Relaxed structures from a DFT study of Ta on Hf's site in HfZrO4 (P21)

They can include metastable forms and reference structures, such as a clean host or a free molecule. Learned potentials proposed many of the starting structures, and made any amorphous part.

A periodic cell (Hf15O64TaZr16, charge +1), relaxed in r2SCAN:
96
Lattice="-0.0046 0 10.5321 10.0993 0 5.2652 -0.0023 10.1551 5.266" pbc="T T T"
O 2.113 0.654 1.892
Zr 1.185 2.554 2.478
Zr 3.875 0.003 2.806
O 2.893 3.241 3.338
O 0.165 1.274 3.853
O 5.232 1.274 3.865
O 0.178 6.369 3.861
O 0.2 3.818 4.061
O 2.833 0.749 4.545
O 7.907 0.749 4.562
O 2.842 5.831 4.56
Hf 3.878 2.545 5.097
Hf 1.169 0.003 5.441
Hf 6.229 0.009 5.43
Hf 1.168 5.092 5.433
O 2.178 8.438 5.926
O 2.204 3.294 5.973
O 7.248 3.282 5.97
O 9.947 1.243 6.415
O 4.853 1.27 6.458
O 4.856 6.354 6.463
O 4.867 3.811 6.671
O 2.161 0.715 7.191
O 7.214 0.721 7.184
O 2.167 5.821 7.172
O 7.211 5.794 7.185
Zr 6.226 2.548 7.739
Zr 1.183 2.556 7.726
Zr 1.174 7.631 7.748
Zr 6.24 7.626 7.731
Zr 8.898 0 8.082
Zr 3.865 5.09 8.057
Zr 8.916 5.09 8.062
O 2.887 3.236 8.621
O 7.935 3.254 8.613
O 2.892 8.32 8.595
O 7.967 8.33 8.609
O 5.171 1.27 9.131
O 0.183 6.351 9.126
O 5.23 6.351 9.123
O 0.223 1.251 9.165
O 0.188 3.808 9.325
O 5.243 3.815 9.333
O 0.187 8.89 9.348
O 5.243 8.895 9.326
O 7.876 0.753 9.831
O 2.845 5.814 9.826
O 7.9 5.829 9.833
O 2.76 0.696 9.871
Hf 3.883 2.568 10.374
Hf 8.919 2.55 10.361
Hf 3.875 7.612 10.357
Hf 8.922 7.621 10.369
Ta 1.166 0.016 10.711
Hf 6.208 0.002 10.705
Hf 1.172 5.069 10.695
Hf 6.224 5.085 10.697
O 2.193 3.266 11.237
O 7.243 3.281 11.235
O 2.206 8.364 11.226
O 7.256 8.368 11.236
O 4.821 1.27 11.734
O 9.896 1.278 11.74
O 4.852 6.355 11.729
O 9.903 6.369 11.736
O 4.857 3.813 11.925
O 9.916 3.823 11.927
O 4.872 8.893 11.931
O 9.941 8.919 11.933
O 2.153 5.778 12.446
O 7.193 0.704 12.458
O 7.201 5.788 12.454
Zr 6.226 2.551 12.999
Zr 1.197 7.611 12.995
Zr 6.231 7.623 13.002
Zr 8.91 0.016 13.332
Zr 3.864 5.092 13.33
Zr 8.912 5.091 13.327
Zr 3.863 10.142 13.301
O 7.942 3.239 13.873
O 2.905 8.309 13.86
O 7.946 8.323 13.876
O 5.224 6.357 14.398
O 5.239 3.817 14.595
O 5.239 8.891 14.598
O 0.228 8.93 14.657
O 7.896 5.817 15.096
Hf 8.911 2.552 15.621
Hf 3.875 7.621 15.625
Hf 8.923 7.611 15.641
Hf 6.218 5.083 15.968
O 7.248 8.366 16.499
O 9.906 6.34 16.992
O 9.907 3.791 17.203
O 4.857 8.885 17.2
O 9.927 8.886 17.225

A periodic cell (Hf15O64TaZr16, charge -1, atomic moments summing to 1.6 μB), relaxed in r2SCAN:
96
Lattice="-0.0046 0 10.5321 10.0993 0 5.2652 -0.0023 10.1551 5.266" pbc="T T T"
O 2.181 0.75 1.93
Zr 1.201 2.526 2.436
Zr 3.872 0.017 2.789
O 2.888 3.271 3.36
O 0.192 1.273 3.887
O 5.231 1.279 3.868
O 0.173 6.34 3.853
O 0.188 3.812 4.066
O 2.849 0.753 4.566
O 7.881 0.756 4.563
O 2.844 5.829 4.566
Hf 3.875 2.544 5.098
Hf 1.169 0.013 5.431
Hf 6.216 0.001 5.443
Hf 1.171 5.072 5.431
O 2.204 3.285 5.977
O 7.259 3.282 5.973
O 2.2 8.402 5.968
O 4.846 1.28 6.47
O 9.82 1.252 6.529
O 4.855 6.353 6.458
O 4.871 3.814 6.672
O 2.144 0.707 7.181
O 7.177 0.689 7.201
O 2.165 5.806 7.175
O 7.206 5.788 7.19
Zr 6.229 2.536 7.735
Zr 1.18 7.644 7.705
Zr 6.233 7.627 7.731
Zr 1.178 2.541 7.752
Zr 3.841 0.009 8.091
Zr 8.926 0.009 8.063
Zr 3.863 5.089 8.063
Zr 8.917 5.075 8.06
O 7.941 3.237 8.608
O 2.889 3.261 8.608
O 2.884 8.342 8.609
O 7.939 8.332 8.61
O 0.176 1.283 9.145
O 5.238 1.267 9.139
O 0.179 6.359 9.12
O 5.229 6.351 9.121
O 0.201 3.822 9.336
O 5.241 3.808 9.338
O 0.191 8.897 9.313
O 5.241 8.894 9.324
O 2.846 0.75 9.824
O 7.9 0.74 9.831
O 2.842 5.84 9.818
O 7.893 5.81 9.825
Hf 3.863 2.524 10.365
Hf 8.933 2.54 10.362
Hf 3.87 7.63 10.356
Hf 8.935 7.626 10.351
Hf 6.225 0.001 10.702
Hf 1.177 5.096 10.703
Hf 6.221 5.074 10.703
Ta 1.14 0.003 10.753
O 7.26 3.28 11.236
O 2.246 3.354 11.244
O 7.224 8.339 11.213
O 2.192 8.366 11.223
O 4.87 1.279 11.734
O 9.897 1.278 11.744
O 9.9 6.33 11.719
O 4.849 6.351 11.719
O 9.921 3.806 11.942
O 9.841 8.841 11.892
O 4.854 8.892 11.928
O 4.887 3.811 11.951
O 7.212 0.701 12.456
O 2.154 5.808 12.453
O 7.202 5.785 12.455
Zr 6.243 2.543 13.008
Zr 1.171 7.644 13
Zr 6.222 7.63 12.988
Zr 3.854 5.083 13.324
Zr 8.917 5.091 13.327
Zr 8.931 0.009 13.354
O 7.948 3.252 13.882
O 2.906 8.309 13.863
O 7.932 8.313 13.872
O 5.226 6.347 14.389
O 5.246 3.814 14.606
O 0.221 8.873 14.557
O 5.247 8.884 14.599
O 7.898 5.815 15.098
Hf 8.937 2.533 15.637
Hf 3.863 7.626 15.623
Hf 8.924 7.622 15.617
Hf 6.222 5.079 15.967
O 7.243 8.347 16.494
O 9.893 6.353 16.994
O 9.926 3.807 17.188
O 4.863 8.888 17.197
O 9.9 8.895 17.175

A periodic cell (Hf15O64TaZr16, charge -3), relaxed in r2SCAN:
96
Lattice="-0.0046 0 10.5321 10.0993 0 5.2652 -0.0023 10.1551 5.266" pbc="T T T"
O 2.125 0.931 1.7
Zr 1.125 2.609 2.39
O 2.892 3.209 3.284
O 0.219 1.322 3.863
O 5.277 1.289 3.893
O 0.191 6.404 3.885
O 0.191 3.889 4.07
O 2.84 0.657 4.44
O 7.889 0.735 4.572
O 2.948 5.652 4.569
Hf 3.851 2.497 5.015
Hf 1.176 0.048 5.407
Hf 6.185 0.02 5.402
Hf 1.207 5.168 5.461
O 1.889 7.575 5.727
O 2.171 3.223 5.897
O 7.237 3.277 5.951
O 4.805 1.269 6.454
O 4.835 6.324 6.513
O 9.681 1.443 6.62
O 4.872 3.8 6.679
O 2.163 0.715 7.15
O 7.13 0.674 7.205
O 7.202 5.776 7.197
O 2.077 5.568 7.299
Zr 6.239 2.546 7.72
Zr 1.19 2.589 7.718
Zr 1.201 7.605 7.7
Zr 6.278 7.612 7.786
Zr 3.625 9.918 7.848
Zr 8.947 0.072 8.017
Zr 3.881 0.045 8.071
Zr 3.876 5.078 8.096
Zr 8.926 5.14 8.091
O 3.027 8.022 8.549
O 2.927 3.218 8.589
O 7.939 3.288 8.599
O 8.002 8.325 8.617
O 0.042 1.423 8.991
O 5.227 1.288 9.12
O 5.287 6.323 9.171
O 0.179 6.393 9.196
O 0.194 3.877 9.338
O 0.207 8.946 9.315
O 5.264 8.861 9.337
O 5.24 3.806 9.354
O 2.794 0.825 9.756
O 7.906 0.775 9.803
O 2.901 5.766 9.895
O 7.912 5.844 9.851
Hf 3.839 2.543 10.378
Hf 8.95 2.587 10.357
Hf 3.914 7.596 10.383
Hf 8.993 7.696 10.387
Hf 6.243 0.007 10.698
Hf 6.25 5.067 10.72
Hf 1.158 5.157 10.714
O 7.261 3.279 11.221
O 2.197 3.397 11.211
O 2.209 8.357 11.2
O 7.272 8.362 11.231
O 4.847 1.23 11.685
O 9.909 1.304 11.681
O 4.867 6.341 11.752
O 9.803 6.364 11.804
O 4.877 3.784 11.949
O 9.904 3.838 11.929
O 4.859 8.881 11.94
O 9.987 8.965 11.884
O 7.231 0.722 12.443
O 7.179 5.777 12.485
O 2.151 5.855 12.49
Zr 6.202 2.502 13.025
Zr 6.247 7.647 13.009
Zr 1.172 7.696 13.01
Zr 8.951 0.054 13.339
Zr 3.861 5.077 13.33
Zr 8.911 5.107 13.36
O 7.885 3.298 13.875
O 7.973 8.327 13.851
O 2.859 8.395 13.932
O 5.23 6.386 14.412
O 5.216 3.826 14.601
O 5.277 8.918 14.574
O 0.262 8.96 14.6
O 7.883 5.852 15.123
Hf 8.94 2.529 15.607
Hf 8.948 7.668 15.616
Hf 3.866 7.635 15.688
Hf 6.199 5.074 15.973
Ta 1.707 9.672 16.133
O 7.299 8.377 16.508
O 9.884 6.433 17.043
O 9.915 3.929 17.18
O 4.99 8.807 17.203
O 9.938 8.946 17.186

A periodic cell (Hf15O64TaZr16, charge -2, atomic moments summing to 0.8 μB), relaxed in r2SCAN:
96
Lattice="-0.0046 0 10.5321 10.0993 0 5.2652 -0.0023 10.1551 5.266" pbc="T T T"
O 2.319 0.939 1.878
Zr 1.207 2.578 2.434
Zr 3.879 0.025 2.787
O 2.887 3.3 3.375
O 0.163 6.349 3.849
O 0.246 1.297 3.891
O 5.235 1.282 3.858
O 0.184 3.834 4.068
O 2.864 0.755 4.574
O 7.88 0.756 4.559
O 2.842 5.832 4.554
Hf 3.879 2.55 5.1
Hf 1.174 0.015 5.419
Hf 1.18 5.087 5.451
O 2.203 8.376 5.938
O 2.21 3.295 5.982
O 7.257 3.283 5.967
O 4.847 1.279 6.465
O 9.847 1.284 6.528
O 4.856 6.35 6.452
O 4.876 3.807 6.679
O 2.135 0.705 7.181
O 7.195 0.688 7.18
O 2.182 5.824 7.163
O 7.204 5.797 7.184
Zr 6.238 2.51 7.733
Zr 6.214 7.633 7.724
Zr 1.128 7.737 7.676
Zr 1.167 2.54 7.755
Zr 3.83 0.003 8.094
Zr 3.839 5.082 8.06
Zr 8.908 5.079 8.055
O 2.886 3.238 8.609
O 7.945 3.237 8.597
O 7.935 8.334 8.587
O 2.88 8.387 8.619
O 0.153 1.311 9.141
O 5.222 1.256 9.129
O 5.218 6.345 9.112
O 0.161 6.379 9.129
O 0.2 3.841 9.329
O 5.248 8.896 9.308
O 5.222 3.789 9.358
O 0.148 8.894 9.351
O 2.817 0.712 9.843
O 7.915 0.755 9.813
O 7.871 5.782 9.811
O 2.835 5.855 9.812
Hf 8.939 2.541 10.349
Hf 3.861 7.642 10.338
Hf 8.902 7.602 10.31
Hf 3.825 2.492 10.388
Hf 6.249 0.005 10.68
Hf 1.16 5.136 10.688
Hf 6.197 5.064 10.699
Hf 6.224 10.15 10.718
O 7.264 3.278 11.229
O 2.232 3.404 11.222
O 7.154 8.292 11.171
O 2.181 8.362 11.221
O 4.922 1.279 11.712
O 9.901 1.281 11.735
O 4.828 6.345 11.712
O 9.89 6.323 11.715
O 9.669 8.8 11.78
O 9.922 3.805 11.943
O 4.831 8.898 11.922
O 4.879 3.801 11.963
O 7.231 0.699 12.447
O 2.14 5.814 12.455
O 7.189 5.769 12.453
Zr 6.254 2.54 12.999
Zr 6.221 7.631 12.974
Zr 1.164 7.656 13.005
Zr 3.85 5.093 13.319
Zr 8.924 5.111 13.321
Zr 9.014 10.145 13.304
Zr 8.949 0.02 13.356
O 7.951 3.256 13.877
O 2.914 8.3 13.851
O 7.917 8.295 13.865
O 5.227 6.345 14.384
O 5.248 3.813 14.607
O 0.231 8.895 14.556
O 5.249 8.883 14.589
O 7.891 5.804 15.099
Hf 8.94 2.541 15.627
Hf 3.872 7.62 15.615
Hf 8.903 7.619 15.618
Hf 6.218 5.073 15.969
Ta 1.138 10.096 16.145
O 7.226 8.349 16.489
O 9.879 6.37 17.003
O 9.913 3.83 17.174
O 4.85 8.892 17.185
O 9.895 8.902 17.183

A periodic cell (Hf15O64TaZr16, atomic moments summing to 0.8 μB), relaxed in r2SCAN:
96
Lattice="-0.0046 0 10.5321 10.0993 0 5.2652 -0.0023 10.1551 5.266" pbc="T T T"
O 2.114 0.67 1.927
Zr 1.183 2.53 2.447
Zr 3.869 0 2.798
O 2.889 3.241 3.338
O 0.172 1.276 3.874
O 5.228 1.272 3.864
O 0.177 6.357 3.859
O 0.195 3.817 4.06
O 2.84 0.744 4.553
O 7.892 0.753 4.562
O 2.845 5.821 4.559
Hf 3.871 2.541 5.093
Hf 1.166 0.008 5.437
Hf 6.22 0.006 5.438
Hf 1.169 5.081 5.431
O 2.201 3.289 5.968
O 7.253 3.283 5.971
O 2.213 8.414 5.959
O 9.852 1.248 6.491
O 4.849 1.278 6.461
O 4.859 6.353 6.461
O 4.868 3.813 6.671
O 2.151 0.714 7.181
O 7.185 0.705 7.198
O 2.167 5.813 7.172
O 7.21 5.792 7.186
Zr 6.225 2.544 7.735
Zr 1.18 2.552 7.739
Zr 1.189 7.635 7.731
Zr 6.241 7.625 7.732
Zr 8.903 0.011 8.074
Zr 3.867 5.093 8.059
Zr 8.916 5.084 8.061
O 2.887 3.255 8.611
O 7.936 3.251 8.61
O 2.899 8.317 8.608
O 7.957 8.333 8.611
O 0.192 1.275 9.144
O 5.204 1.268 9.136
O 5.234 6.349 9.124
O 0.185 6.355 9.123
O 0.191 3.817 9.331
O 5.241 3.812 9.334
O 0.192 8.893 9.332
O 5.244 8.893 9.329
O 2.8 0.715 9.825
O 7.882 0.751 9.832
O 2.847 5.825 9.824
O 7.901 5.826 9.83
Hf 3.873 2.548 10.362
Hf 8.925 2.547 10.36
Hf 3.876 7.619 10.362
Hf 8.934 7.63 10.361
Ta 1.159 0.021 10.729
Hf 6.214 0 10.706
Hf 1.176 5.083 10.699
Hf 6.227 5.08 10.7
O 2.224 3.314 11.24
O 7.25 3.28 11.236
O 2.203 8.368 11.228
O 7.257 8.361 11.231
O 4.827 1.268 11.733
O 9.892 1.281 11.741
O 4.853 6.35 11.726
O 9.901 6.359 11.73
O 4.872 3.808 11.932
O 9.918 3.818 11.934
O 4.87 8.89 11.931
O 9.932 8.905 11.924
O 7.194 0.705 12.457
O 2.154 5.797 12.451
O 7.204 5.785 12.453
Zr 6.231 2.546 13.004
Zr 1.183 7.631 13.001
Zr 6.229 7.624 12.998
Zr 8.915 0.017 13.337
Zr 3.858 5.08 13.324
Zr 8.915 5.092 13.33
Zr 3.849 10.152 13.329
O 7.941 3.246 13.877
O 2.906 8.309 13.863
O 7.944 8.318 13.87
O 5.228 6.344 14.39
O 5.238 3.81 14.598
O 0.222 8.915 14.601
O 5.247 8.883 14.6
O 7.896 5.818 15.096
Hf 8.922 2.543 15.631
Hf 3.869 7.619 15.626
Hf 8.926 7.616 15.627
Hf 6.217 5.079 15.966
O 7.252 8.359 16.497
O 9.9 6.348 16.994
O 9.918 3.8 17.194
O 4.87 8.885 17.203
O 9.915 8.892 17.2

A periodic cell (Hf15O64TaZr16, charge -2, atomic moments summing to 2.3 μB), relaxed in r2SCAN:
96
Lattice="-0.0046 0 10.5321 10.0993 0 5.2652 -0.0023 10.1551 5.266" pbc="T T T"
O 2.234 0.905 2.019
Zr 1.169 2.601 2.467
O 2.892 3.261 3.369
O 0.215 1.304 3.885
O 5.239 1.272 3.877
O 0.19 6.364 3.892
O 0.187 3.843 4.083
O 2.879 0.72 4.613
O 7.874 0.739 4.578
O 2.887 5.75 4.581
Hf 3.874 2.529 5.11
Hf 1.18 0.012 5.438
Hf 1.191 5.081 5.467
O 2.168 8.046 5.909
O 2.191 3.253 5.965
O 7.255 3.266 5.975
O 4.846 1.268 6.489
O 9.883 1.292 6.492
O 4.865 6.317 6.484
O 4.876 3.791 6.697
O 2.135 0.69 7.22
O 7.2 0.7 7.197
O 2.143 5.689 7.24
O 7.206 5.78 7.207
Zr 6.246 2.513 7.745
Zr 1.184 7.614 7.732
Zr 1.166 2.544 7.756
Zr 6.229 7.618 7.751
Zr 3.832 0.008 8.12
Zr 8.981 0.011 8.053
Zr 3.87 5.055 8.094
Zr 8.916 5.102 8.087
Zr 3.863 10.144 8.06
O 2.905 3.207 8.622
O 7.946 3.252 8.613
O 2.919 8.311 8.619
O 7.95 8.306 8.618
O 0.059 1.375 9.031
O 5.224 1.264 9.149
O 5.237 6.336 9.147
O 0.166 6.37 9.173
O 5.262 8.882 9.339
O 0.207 3.85 9.35
O 5.231 3.796 9.372
O 0.186 8.91 9.356
O 7.899 0.753 9.829
O 2.844 5.834 9.846
O 7.895 5.802 9.845
O 2.836 0.698 9.901
Hf 3.839 2.5 10.396
Hf 8.934 2.541 10.369
Hf 3.877 7.626 10.376
Hf 8.942 7.631 10.361
Hf 6.236 0.002 10.706
Hf 1.163 5.123 10.724
Hf 6.221 5.065 10.722
Hf 6.219 10.153 10.726
O 7.257 3.274 11.243
O 2.221 3.367 11.246
O 2.192 8.348 11.244
O 7.214 8.325 11.226
O 4.883 1.26 11.737
O 9.908 1.268 11.703
O 4.844 6.34 11.739
O 9.887 6.311 11.752
O 9.79 8.797 11.914
O 4.881 3.792 11.97
O 9.906 3.797 11.95
O 4.849 8.889 11.952
O 7.22 0.706 12.463
O 2.139 5.803 12.49
O 7.197 5.775 12.473
Zr 6.242 2.533 13.025
Zr 6.238 7.633 13.001
Zr 1.172 7.666 13.046
Zr 3.853 5.071 13.335
Zr 8.941 0.016 13.359
Zr 8.919 5.093 13.35
O 7.922 3.283 13.896
O 2.926 8.288 13.876
O 7.934 8.309 13.896
O 5.243 6.333 14.4
O 5.239 3.803 14.622
O 0.218 8.927 14.632
O 5.268 8.886 14.602
O 7.893 5.825 15.124
Hf 8.959 2.519 15.631
Hf 3.917 7.57 15.615
Hf 8.924 7.634 15.64
Hf 6.234 5.047 15.984
Ta 1.292 9.946 16.332
O 7.249 8.357 16.521
O 9.887 6.378 17.039
O 9.897 3.843 17.193
O 4.858 8.854 17.192
O 9.914 8.9 17.215

A periodic cell (Hf15O64TaZr16, charge -3), relaxed in r2SCAN:
96
Lattice="-0.0046 0 10.5321 10.0993 0 5.2652 -0.0023 10.1551 5.266" pbc="T T T"
O 2.155 0.638 1.693
Zr 1.173 2.513 2.392
Zr 3.834 0.049 2.734
O 2.885 3.232 3.29
O 5.195 1.294 3.778
O 0.202 1.272 3.875
O 0.202 6.336 3.912
O 0.179 3.809 4.081
O 2.813 0.757 4.461
O 7.849 0.755 4.554
O 2.908 5.668 4.658
Hf 3.842 2.568 5.066
Hf 1.151 0.047 5.445
Hf 6.168 0.037 5.44
Hf 1.164 5.066 5.478
O 2.078 8.083 5.885
O 2.18 3.28 5.965
O 7.267 3.294 5.981
O 4.946 1.404 6.329
O 4.875 6.406 6.499
O 9.752 1.361 6.584
O 4.867 3.877 6.693
O 2.212 0.827 7.049
O 7.156 0.66 7.217
O 2.124 5.793 7.229
O 7.22 5.826 7.205
Zr 6.182 2.51 7.725
Zr 1.126 7.631 7.745
Zr 6.229 7.673 7.723
Zr 1.267 2.507 7.799
Zr 8.937 0.026 8.015
Zr 8.929 5.093 8.076
Zr 3.878 5.195 8.063
O 7.924 3.253 8.597
O 2.887 3.463 8.595
O 2.881 8.336 8.556
O 7.925 8.329 8.622
O 0.131 1.212 9.1
O 5.148 1.283 9.148
O 0.179 6.347 9.147
O 5.256 6.417 9.163
O 5.267 3.875 9.322
O 0.184 8.901 9.324
O 5.223 8.94 9.296
O 0.175 3.79 9.375
O 2.612 1.212 9.611
O 7.881 0.766 9.811
O 7.908 5.812 9.848
O 2.856 5.897 9.872
Hf 3.878 2.66 10.32
Hf 8.918 2.551 10.356
Hf 8.905 7.618 10.408
Hf 3.876 7.699 10.38
Hf 6.176 0.062 10.658
Hf 1.164 5.109 10.716
Hf 6.221 5.125 10.723
O 2.198 3.336 11.23
O 7.242 3.303 11.226
O 2.194 8.419 11.242
O 7.214 8.352 11.226
O 4.804 1.338 11.687
O 9.87 1.291 11.731
O 4.857 6.405 11.735
O 9.854 6.334 11.775
O 4.856 3.889 11.945
O 9.91 8.885 11.908
O 4.829 8.96 11.902
O 9.934 3.802 11.98
O 7.17 0.74 12.432
O 2.087 5.724 12.47
O 7.195 5.788 12.476
Zr 6.194 2.592 12.998
Zr 6.181 7.685 12.998
Zr 1.213 7.662 13.059
Zr 8.875 0.019 13.312
Zr 8.899 5.069 13.351
Zr 3.826 5.191 13.365
O 3.208 7.726 13.649
Zr 3.562 9.915 13.579
O 7.908 3.252 13.874
O 7.957 8.287 13.855
O 5.321 6.335 14.458
O 5.23 3.823 14.608
O 0.119 8.828 14.601
O 5.328 8.883 14.566
O 7.93 5.8 15.141
Hf 8.921 2.499 15.648
Hf 3.887 7.632 15.594
Hf 8.912 7.643 15.632
Ta 1.543 9.869 15.625
Hf 6.222 5.083 15.991
O 7.253 8.401 16.499
O 9.9 6.406 17.022
O 9.937 3.859 17.215
O 4.871 8.934 17.18
O 9.905 8.935 17.185

A periodic cell (Hf15O64TaZr16, charge -3), relaxed in r2SCAN:
96
Lattice="-0.0046 0 10.5321 10.0993 0 5.2652 -0.0023 10.1551 5.266" pbc="T T T"
Zr 1.158 2.667 2.448
O 2.864 3.308 3.379
O 0.208 1.323 3.836
O 5.273 1.28 3.909
O 0.186 6.388 3.915
O 0.173 3.872 4.107
O 2.821 0.712 4.478
O 7.91 0.708 4.603
O 2.897 5.747 4.607
Hf 3.863 2.491 5.056
Hf 1.183 0.025 5.414
Hf 6.195 -0.001 5.413
Hf 1.196 5.121 5.494
O 1.975 7.876 5.803
O 2.189 3.245 5.951
O 7.241 3.246 5.979
O 4.833 1.25 6.474
O 10.023 1.256 6.501
O 4.836 6.304 6.521
O 4.87 3.78 6.727
O 2.161 0.704 7.162
O 7.221 0.712 7.19
O 7.191 5.758 7.226
O 2.11 5.633 7.284
Zr 1.185 2.56 7.739
Zr 1.18 7.636 7.744
Zr 6.222 2.523 7.766
Zr 6.24 7.605 7.794
Zr 3.622 9.963 7.867
Zr 8.966 0.038 8.042
Zr 3.86 0.005 8.076
Zr 3.858 5.044 8.136
Zr 8.902 5.128 8.123
O 2.896 3.189 8.646
O 7.925 3.266 8.629
O 3 8.072 8.578
O 7.984 8.293 8.63
O 0.028 1.419 8.985
O 5.205 1.247 9.117
O 5.262 6.295 9.182
O 0.155 6.387 9.202
O 5.276 8.844 9.342
O 5.202 3.762 9.424
O 0.183 3.866 9.373
O 0.164 8.925 9.357
O 2.772 0.715 9.78
O 7.909 0.763 9.817
O 2.861 5.8 9.896
O 7.892 5.805 9.875
Hf 8.934 2.562 10.379
Hf 3.905 7.597 10.385
Hf 8.98 7.668 10.384
Hf 3.756 2.453 10.472
Hf 6.217 5.033 10.745
Hf 1.141 5.168 10.732
O 2.185 3.479 11.231
O 7.24 8.328 11.244
O 2.207 8.36 11.217
O 7.266 3.271 11.262
O 4.946 1.225 11.679
O 9.923 1.278 11.67
O 4.849 6.327 11.767
O 9.845 6.334 11.799
O 4.871 8.88 11.944
O 9.847 8.877 11.9
O 4.86 3.764 12.015
O 9.903 3.808 11.966
O 2.418 1.237 12.239
O 7.256 0.699 12.466
O 2.126 5.836 12.521
O 7.177 5.761 12.511
Zr 6.212 2.483 13.045
Zr 6.245 7.63 13.016
Zr 1.179 7.688 13.06
Zr 8.965 0.015 13.353
Zr 3.852 5.094 13.367
Zr 8.909 5.088 13.377
O 7.902 3.269 13.924
O 2.942 8.297 13.876
O 7.942 8.333 13.893
O 5.229 6.365 14.441
O 5.212 3.818 14.644
O 5.272 8.897 14.593
O 0.253 8.955 14.611
O 7.877 5.833 15.145
Hf 8.948 2.497 15.631
Hf 3.889 7.614 15.678
Hf 8.925 7.641 15.653
Hf 6.209 5.046 16.006
Hf 6.257 10.139 15.969
Ta 1.503 9.922 16.372
O 7.279 8.352 16.541
O 9.865 6.401 17.074
O 9.859 3.853 17.211
O 4.946 8.795 17.189
O 9.936 8.914 17.207
